Relaxed structures from a DFT study of Au on Si's site next to interstitial F in Si (Fd-3m)

They can include metastable forms, forms that only their symmetry keeps from distorting, and reference structures, such as a clean host or a free molecule. Many lattices were held, and may come from another functional. Learned potentials proposed many of the starting structures, and made any amorphous part.

A supercell with the defect (1 Au, 1 F and 215 Si atoms, charge -1, net moment 1 μB), relaxed in r2SCAN:
217
Lattice="16.3327 0 0 0 0 16.3327 0 -16.3327 0" pbc="T T T"
Si 14.652 -2.249 0.48
Si 11.511 -15.466 0.583
Si 0.787 -4.871 0.648
Si 0.67 -15.67 0.668
Si 6.131 -15.654 0.682
Si 3.402 -12.933 0.682
Si 8.802 -12.884 0.692
Si 14.289 -12.923 0.677
Si 0.686 -10.21 0.678
Si 6.115 -10.198 0.679
Si 11.567 -10.21 0.682
Si 3.44 -7.514 0.674
Si 8.847 -7.481 0.688
Si 14.296 -7.494 0.68
Si 6.139 -4.763 0.682
Si 11.569 -4.752 0.712
Si 3.412 -2.048 0.676
Si 8.88 -2.027 0.7
F 14.331 -1.134 1.623
Si 4.764 -14.295 2.041
Si 15.619 -14.311 2.04
Si 10.162 -14.233 2.026
Si 2.039 -11.574 2.044
Si 12.924 -11.571 2.046
Si 7.456 -11.54 2.046
Si 4.767 -8.863 2.048
Si 15.657 -8.854 2.043
Si 10.205 -8.848 2.044
Si 2.105 -6.182 2.048
Si 12.934 -6.136 2.043
Si 15.791 -3.568 2.02
Si 4.773 -3.405 2.041
Si 2.039 -0.691 2.03
Si 7.498 -0.675 2.048
Si 7.472 -6.139 2.054
Si 10.198 -3.414 2.086
Au 12.239 -0.218 2.524
Si 3.396 -15.658 3.397
Si 8.861 -15.653 3.41
Si 0.667 -12.946 3.383
Si 6.121 -12.931 3.406
Si 11.538 -12.908 3.41
Si 3.4 -10.217 3.402
Si 8.83 -10.195 3.408
Si 14.288 -10.212 3.404
Si 0.69 -7.498 3.404
Si 6.109 -7.493 3.406
Si 11.566 -7.49 3.406
Si 3.409 -4.763 3.405
Si 8.829 -4.782 3.407
Si 14.3 -4.783 3.397
Si 0.668 -2.054 3.382
Si 6.131 -2.042 3.403
Si 14.229 -15.539 3.476
Si 11.473 -2.16 3.58
Si 15.6 -0.674 4.717
Si 2.028 -14.298 4.753
Si 7.487 -14.295 4.761
Si 12.886 -14.222 4.83
Si 4.758 -11.574 4.764
Si 15.646 -11.581 4.76
Si 10.193 -11.548 4.77
Si 2.044 -8.857 4.767
Si 7.476 -8.839 4.77
Si 12.929 -8.849 4.767
Si 4.762 -6.124 4.77
Si 10.208 -6.126 4.768
Si 15.658 -6.134 4.764
Si 12.938 -3.454 4.803
Si 2.037 -3.396 4.759
Si 7.485 -3.402 4.775
Si 4.764 -0.681 4.76
Si 10.152 -0.711 4.829
Si 0.656 -15.669 6.097
Si 6.12 -15.651 6.126
Si 11.537 -15.651 6.14
Si 3.391 -12.936 6.119
Si 8.841 -12.929 6.127
Si 0.677 -10.218 6.121
Si 6.119 -10.211 6.125
Si 11.559 -10.196 6.135
Si 3.399 -7.488 6.126
Si 8.844 -7.483 6.129
Si 14.291 -7.491 6.13
Si 0.679 -4.762 6.122
Si 6.122 -4.763 6.129
Si 11.582 -4.799 6.149
Si 3.401 -2.041 6.123
Si 14.284 -2.041 6.119
Si 14.273 -12.888 6.167
Si 8.794 -2.032 6.181
Si 4.758 -14.289 7.479
Si 10.195 -14.287 7.502
Si 15.645 -14.293 7.473
Si 2.04 -11.572 7.482
Si 7.481 -11.568 7.487
Si 12.919 -11.534 7.519
Si 15.653 -8.853 7.484
Si 4.763 -8.847 7.486
Si 10.203 -8.839 7.495
Si 2.04 -6.125 7.484
Si 7.489 -6.119 7.49
Si 12.928 -6.148 7.509
Si 4.761 -3.401 7.488
Si 10.21 -3.403 7.481
Si 15.649 -3.397 7.481
Si 2.031 -0.677 7.473
Si 7.449 -0.678 7.521
Si 12.924 -0.675 7.48
Si 3.397 -15.652 8.836
Si 14.288 -15.652 8.842
Si 0.677 -12.934 8.836
Si 6.119 -12.93 8.846
Si 3.402 -10.211 8.844
Si 8.843 -10.208 8.849
Si 0.681 -7.491 8.842
Si 6.128 -7.487 8.846
Si 3.404 -4.768 8.844
Si 8.857 -4.761 8.85
Si 14.292 -4.766 8.845
Si 0.683 -2.044 8.843
Si 11.568 -2.041 8.844
Si 8.831 -15.649 8.859
Si 11.56 -12.923 8.856
Si 14.287 -10.186 8.869
Si 11.568 -7.491 8.865
Si 6.111 -2.044 8.863
Si 2.043 -14.287 10.197
Si 7.478 -14.285 10.215
Si 12.93 -14.288 10.205
Si 4.763 -11.568 10.207
Si 10.205 -11.562 10.214
Si 15.653 -11.57 10.2
Si 2.044 -8.849 10.205
Si 7.489 -8.845 10.21
Si 12.928 -8.828 10.226
Si 4.77 -6.125 10.206
Si 10.213 -6.119 10.218
Si 15.655 -6.129 10.201
Si 2.048 -3.403 10.203
Si 7.495 -3.4 10.209
Si 12.932 -3.401 10.205
Si 4.763 -0.676 10.197
Si 10.207 -0.678 10.206
Si 15.656 -0.679 10.201
Si 3.436 -2.049 11.544
Si 0.69 -15.652 11.557
Si 11.568 -15.65 11.565
Si 6.114 -15.649 11.567
Si 3.4 -12.93 11.566
Si 8.844 -12.927 11.573
Si 14.292 -12.927 11.563
Si 0.681 -10.213 11.563
Si 6.128 -10.21 11.569
Si 11.568 -10.192 11.564
Si 3.409 -7.491 11.565
Si 8.852 -7.484 11.573
Si 14.294 -7.472 11.582
Si 0.689 -4.776 11.557
Si 6.14 -4.768 11.565
Si 11.574 -4.754 11.579
Si 8.851 -2.037 11.576
Si 14.296 -2.043 11.563
Si 4.762 -14.285 12.931
Si 10.21 -14.288 12.929
Si 15.661 -14.29 12.919
Si 2.041 -11.571 12.929
Si 7.489 -11.566 12.935
Si 12.93 -11.546 12.905
Si 15.656 -8.851 12.923
Si 4.77 -8.849 12.929
Si 10.213 -8.84 12.935
Si 2.052 -6.129 12.925
Si 7.498 -6.122 12.933
Si 12.938 -6.109 12.947
Si 4.787 -3.405 12.923
Si 10.219 -3.389 12.945
Si 15.665 -3.412 12.911
Si 2.1 -0.675 12.876
Si 7.481 -0.672 12.924
Si 12.935 -0.68 12.92
Si 0.78 -2.072 14.191
Si 3.408 -15.651 14.292
Si 8.842 -15.65 14.287
Si 14.303 -15.658 14.27
Si 0.68 -12.932 14.293
Si 6.125 -12.929 14.292
Si 11.582 -12.904 14.254
Si 3.405 -10.212 14.287
Si 8.856 -10.208 14.295
Si 14.292 -10.207 14.286
Si 0.69 -7.499 14.278
Si 6.14 -7.491 14.288
Si 11.572 -7.477 14.301
Si 3.434 -4.778 14.277
Si 8.856 -4.757 14.3
Si 14.303 -4.746 14.312
Si 6.139 -2.043 14.294
Si 11.574 -2.014 14.308
Si 15.784 -0.7 15.496
Si 12.95 -14.242 15.596
Si 4.788 -6.131 15.65
Si 15.666 -6.147 15.642
Si 2.079 -3.422 15.632
Si 4.773 -0.682 15.65
Si 2.038 -14.296 15.657
Si 7.487 -14.283 15.654
Si 4.763 -11.57 15.653
Si 10.211 -11.575 15.652
Si 15.653 -11.565 15.652
Si 2.051 -8.851 15.65
Si 7.495 -8.847 15.655
Si 12.932 -8.849 15.652
Si 10.217 -6.112 15.666
Si 7.51 -3.388 15.668
Si 12.927 -3.376 15.684
Si 10.22 -0.639 15.662

A supercell with the defect (1 Au, 1 F and 63 Si atoms, charge -1, net moment 1 μB), relaxed in r2SCAN:
65
Lattice="10.8884 0 0 0 0 10.8885 0 -10.8885 0" pbc="T T T"
Si 3.732 -2.241 0.524
Si 0.654 -10.095 0.586
Si 6.236 -4.875 0.639
Si 6.116 -10.223 0.674
Si 3.405 -7.483 0.669
Si 8.853 -7.494 0.7
Si 0.667 -4.769 0.704
Si 8.866 -2.041 0.68
F 3.43 -1.239 1.775
Si 4.754 -8.842 2.033
Si 10.213 -8.843 2.039
Si 2.04 -6.137 2.04
Si 4.916 -3.577 2.009
Si 7.492 -0.686 2.031
Si 7.517 -6.175 2.068
Si 10.17 -3.435 2.064
Au 1.377 -0.176 2.596
Si 8.852 -10.222 3.404
Si 0.657 -7.466 3.416
Si 6.117 -7.506 3.388
Si 3.41 -4.779 3.385
Si 8.815 -4.768 3.411
Si 6.113 -2.053 3.375
Si 3.369 -10.034 3.468
Si 0.541 -2.167 3.516
Si 7.485 -8.853 4.746
Si 2.038 -3.417 4.749
Si 4.714 -0.662 4.696
Si 2.017 -8.753 4.844
Si 4.761 -6.138 4.755
Si 10.202 -6.093 4.767
Si 7.479 -3.379 4.771
Si 10.163 -0.719 4.802
Si 0.652 -10.206 6.124
Si 6.104 -10.223 6.085
Si 8.844 -7.484 6.114
Si 0.699 -4.754 6.123
Si 6.117 -4.766 6.112
Si 3.389 -2.032 6.091
Si 3.393 -7.42 6.192
Si 8.818 -2.027 6.162
Si 4.767 -8.85 7.462
Si 10.203 -8.838 7.491
Si 2.031 -6.066 7.531
Si 7.489 -6.121 7.477
Si 4.753 -3.393 7.46
Si 10.225 -3.391 7.475
Si 2.037 -0.673 7.463
Si 7.474 -0.665 7.471
Si 3.406 -10.213 8.819
Si 8.824 -10.197 8.846
Si 0.69 -7.473 8.832
Si 6.126 -7.499 8.831
Si 8.876 -4.771 8.834
Si 6.17 -2.063 8.788
Si 0.682 -2.019 8.849
Si 3.401 -4.715 8.886
Si 4.847 -0.686 10.094
Si 2.061 -8.818 10.163
Si 7.48 -8.841 10.222
Si 4.771 -6.134 10.188
Si 10.219 -6.136 10.213
Si 7.522 -3.407 10.189
Si 10.212 -0.659 10.199
Si 2.021 -3.358 10.261

A supercell with the defect (1 Au, 1 F and 63 Si atoms, charge -1, net moment 1 μB), relaxed in HSE06:
65
Lattice="10.8884 0 0 0 0 10.8885 0 -10.8885 0" pbc="T T T"
Si 3.73 -2.249 0.519
Si 0.651 -10.08 0.586
Si 6.235 -4.87 0.638
Si 6.121 -10.222 0.675
Si 3.408 -7.481 0.668
Si 8.848 -7.491 0.7
Si 0.67 -4.768 0.704
Si 8.872 -2.039 0.681
F 3.371 -1.26 1.755
Si 4.757 -8.841 2.03
Si 10.208 -8.835 2.039
Si 2.044 -6.136 2.04
Si 4.916 -3.573 2.01
Si 7.497 -0.685 2.031
Si 7.514 -6.172 2.068
Si 10.173 -3.434 2.064
Au 1.346 -0.159 2.617
Si 8.856 -10.223 3.407
Si 0.66 -7.466 3.416
Si 6.117 -7.506 3.39
Si 3.411 -4.777 3.387
Si 8.816 -4.769 3.409
Si 6.116 -2.052 3.374
Si 3.371 -10.041 3.46
Si 0.533 -2.172 3.53
Si 7.486 -8.853 4.747
Si 4.715 -0.663 4.693
Si 2.021 -8.757 4.838
Si 4.761 -6.138 4.757
Si 10.204 -6.093 4.766
Si 2.038 -3.418 4.755
Si 7.48 -3.379 4.77
Si 10.159 -0.721 4.81
Si 0.654 -10.207 6.122
Si 6.103 -10.223 6.085
Si 8.846 -7.484 6.114
Si 0.698 -4.755 6.125
Si 6.119 -4.767 6.111
Si 3.392 -2.031 6.092
Si 3.392 -7.424 6.19
Si 8.813 -2.028 6.167
Si 4.768 -8.85 7.462
Si 10.205 -8.839 7.489
Si 2.031 -6.07 7.527
Si 7.492 -6.12 7.477
Si 4.757 -3.393 7.459
Si 10.226 -3.389 7.476
Si 2.04 -0.671 7.463
Si 7.472 -0.664 7.474
Si 3.408 -10.213 8.822
Si 8.828 -10.2 8.846
Si 0.691 -7.473 8.832
Si 6.129 -7.501 8.83
Si 8.878 -4.771 8.835
Si 6.171 -2.064 8.792
Si 0.686 -2.019 8.848
Si 3.405 -4.723 8.878
Si 4.85 -0.686 10.099
Si 2.065 -8.813 10.162
Si 7.484 -8.842 10.22
Si 4.776 -6.133 10.187
Si 10.22 -6.136 10.215
Si 2.026 -3.37 10.248
Si 7.526 -3.405 10.19
Si 10.219 -0.656 10.201

A supercell with the defect (1 Au, 1 F and 63 Si atoms, charge -1, net moment 1 μB), relaxed in PBEsol:
65
Lattice="10.8884 0 0 0 0 10.8885 0 -10.8885 0" pbc="T T T"
Si 0.661 -10.111 0.55
Si 3.719 -2.238 0.542
Si 6.245 -4.883 0.628
Si 6.122 -10.225 0.679
Si 3.41 -7.481 0.669
Si 8.868 -7.507 0.712
Si 0.668 -4.778 0.703
Si 8.874 -2.041 0.677
F 3.352 -1.27 1.826
Si 10.244 -8.865 2.049
Si 4.758 -8.844 2.03
Si 2.047 -6.139 2.042
Si 4.927 -3.58 2.008
Si 7.503 -0.687 2.032
Si 7.523 -6.182 2.072
Si 10.172 -3.44 2.058
Au 1.298 -0.098 2.644
Si 8.86 -10.225 3.409
Si 0.664 -7.466 3.421
Si 6.115 -7.509 3.391
Si 3.415 -4.777 3.383
Si 8.813 -4.762 3.413
Si 6.118 -2.053 3.371
Si 3.359 -10.039 3.451
Si 0.538 -2.158 3.504
Si 7.49 -8.851 4.745
Si 2.045 -3.406 4.738
Si 4.709 -0.666 4.678
Si 2.024 -8.751 4.849
Si 4.761 -6.139 4.756
Si 10.203 -6.089 4.762
Si 7.481 -3.373 4.775
Si 10.164 -0.722 4.808
Si 0.654 -10.206 6.122
Si 6.1 -10.226 6.071
Si 8.849 -7.48 6.113
Si 6.118 -4.766 6.111
Si 0.702 -4.747 6.108
Si 3.393 -2.028 6.089
Si 3.399 -7.415 6.205
Si 8.815 -2.026 6.173
Si 4.776 -8.854 7.46
Si 10.206 -8.838 7.489
Si 2.029 -6.054 7.53
Si 7.491 -6.12 7.477
Si 4.753 -3.393 7.459
Si 10.229 -3.396 7.468
Si 2.042 -0.67 7.46
Si 7.458 -0.663 7.476
Si 3.41 -10.212 8.816
Si 8.816 -10.193 8.84
Si 0.689 -7.469 8.827
Si 6.133 -7.503 8.83
Si 8.88 -4.772 8.833
Si 6.158 -2.065 8.8
Si 0.688 -2.028 8.837
Si 3.401 -4.708 8.889
Si 4.836 -0.681 10.112
Si 2.071 -8.809 10.153
Si 7.485 -8.84 10.23
Si 4.773 -6.135 10.181
Si 10.217 -6.143 10.215
Si 7.526 -3.404 10.187
Si 10.21 -0.673 10.176
Si 2.019 -3.36 10.265

A supercell with the defect (1 Au, 1 F and 63 Si atoms, charge -1, net moment 1 μB), relaxed in RPBE:
65
Lattice="10.8884 0 0 0 0 10.8885 0 -10.8885 0" pbc="T T T"
Si 3.727 -2.247 0.513
Si 0.646 -10.099 0.567
Si 6.238 -4.876 0.635
Si 6.122 -10.226 0.673
Si 3.408 -7.483 0.67
Si 8.856 -7.496 0.705
Si 0.672 -4.775 0.7
Si 8.871 -2.041 0.678
F 3.349 -1.23 1.759
Si 4.76 -8.844 2.028
Si 10.222 -8.847 2.045
Si 2.045 -6.139 2.041
Si 4.916 -3.573 2.01
Si 7.499 -0.687 2.031
Si 7.517 -6.176 2.073
Si 10.172 -3.441 2.055
Au 1.3 -0.104 2.668
Si 8.856 -10.224 3.409
Si 0.661 -7.464 3.42
Si 6.116 -7.51 3.39
Si 3.415 -4.779 3.384
Si 8.816 -4.764 3.412
Si 6.117 -2.052 3.373
Si 3.378 -10.029 3.472
Si 0.529 -2.179 3.519
Si 7.487 -8.852 4.748
Si 2.046 -3.415 4.746
Si 4.718 -0.664 4.692
Si 4.762 -6.141 4.756
Si 10.204 -6.089 4.766
Si 7.481 -3.377 4.771
Si 10.163 -0.722 4.808
Si 2.022 -8.748 4.851
Si 0.654 -10.206 6.124
Si 6.104 -10.223 6.082
Si 8.848 -7.482 6.114
Si 0.702 -4.75 6.117
Si 6.12 -4.768 6.109
Si 3.394 -2.03 6.09
Si 3.396 -7.416 6.201
Si 8.816 -2.028 6.168
Si 4.771 -8.851 7.462
Si 10.205 -8.839 7.491
Si 2.03 -6.062 7.533
Si 7.492 -6.121 7.478
Si 4.755 -3.397 7.456
Si 10.227 -3.394 7.471
Si 2.041 -0.673 7.461
Si 7.47 -0.661 7.473
Si 3.411 -10.215 8.818
Si 8.824 -10.196 8.845
Si 0.692 -7.476 8.832
Si 6.131 -7.502 8.831
Si 8.881 -4.774 8.833
Si 6.172 -2.07 8.787
Si 0.687 -2.025 8.841
Si 3.405 -4.717 8.883
Si 4.853 -0.686 10.093
Si 2.069 -8.82 10.162
Si 7.484 -8.841 10.225
Si 4.774 -6.136 10.186
Si 10.221 -6.142 10.214
Si 7.526 -3.408 10.188
Si 10.213 -0.669 10.188
Si 2.022 -3.368 10.251
